Relaxed surfaces of WCr2O6 (P42/mnm)

Miller indices refer to the conventional cell with roughly a = 4.6 Å, c = 8.9 Å. A slab's termination, or an adsorbate's site, needn't be the most stable one. Unless it was free, the lattice is the bulk crystal's, which may come from another functional.

A (001) slab with O added as an adsorbate (8 Cr, 25 O and 4 W atoms, net moment 2 μB), relaxed in r2SCAN with the first 18 atoms held:
37
Lattice="4.5874 4.5874 0 -4.5874 4.5874 0 0 0 22.0744" pbc="T T F"
O -0.956 0.956 6.187
O -3.632 3.632 6.187
O 0.956 3.632 6.187
O -0.956 5.543 6.187
Cr -2.294 2.294 6.329
Cr 2.294 2.294 6.329
W 0 0 7.448
W 0 4.587 7.448
O 1.372 1.372 7.604
O -1.372 3.216 7.604
O 3.216 3.216 7.604
O 1.372 5.959 7.604
O -0.883 0.883 8.973
O -3.704 3.704 8.973
O 0.883 3.704 8.973
O -0.883 5.471 8.973
Cr -2.294 2.294 9.117
Cr 2.294 2.294 9.117
Cr -4.585 4.587 10.474
Cr 0 4.587 10.46
O 1.4 1.4 10.565
O -1.421 3.168 10.611
O 3.189 3.188 10.563
O 1.419 6.01 10.612
O 0.916 3.671 11.95
O -0.916 5.504 11.951
O -0.913 0.915 12.084
O -3.676 3.677 12.092
W -2.292 6.882 12.078
W -2.297 2.296 12.164
Cr 0.001 4.587 13.244
O 1.337 1.336 13.278
O 3.253 3.255 13.278
Cr -0.006 0.009 13.373
O -1.33 3.259 13.382
O 1.33 5.917 13.383
O -0.025 0.028 14.925

A (001) slab (8 Cr, 24 O and 4 W atoms), relaxed in r2SCAN with the first 18 atoms held:
36
Lattice="4.5874 4.5874 0 -4.5874 4.5874 0 0 0 22.0744" pbc="T T F"
O -0.956 0.956 6.187
O -3.632 3.632 6.187
O 0.956 3.632 6.187
O -0.956 5.543 6.187
Cr -2.294 2.294 6.329
Cr 2.294 2.294 6.329
W 0 0 7.448
W 0 4.587 7.448
O 1.372 1.372 7.604
O -1.372 3.216 7.604
O 3.216 3.216 7.604
O 1.372 5.959 7.604
O -0.883 0.883 8.973
O -3.704 3.704 8.973
O 0.883 3.704 8.973
O -0.883 5.471 8.973
Cr -2.294 2.294 9.117
Cr 2.294 2.294 9.117
Cr 0 0 10.458
Cr 0 4.587 10.458
O 1.411 1.41 10.602
O -1.411 3.177 10.602
O 3.177 3.177 10.602
O 1.41 5.998 10.602
O -0.923 0.922 11.971
O -3.666 3.665 11.972
O 0.922 3.665 11.972
O -0.922 5.509 11.973
W -2.295 2.294 12.128
W -2.293 6.88 12.128
Cr -0.001 0 13.246
Cr 0 4.586 13.246
O 1.338 1.338 13.388
O -1.338 3.248 13.389
O 3.249 3.249 13.389
O 1.339 5.925 13.39
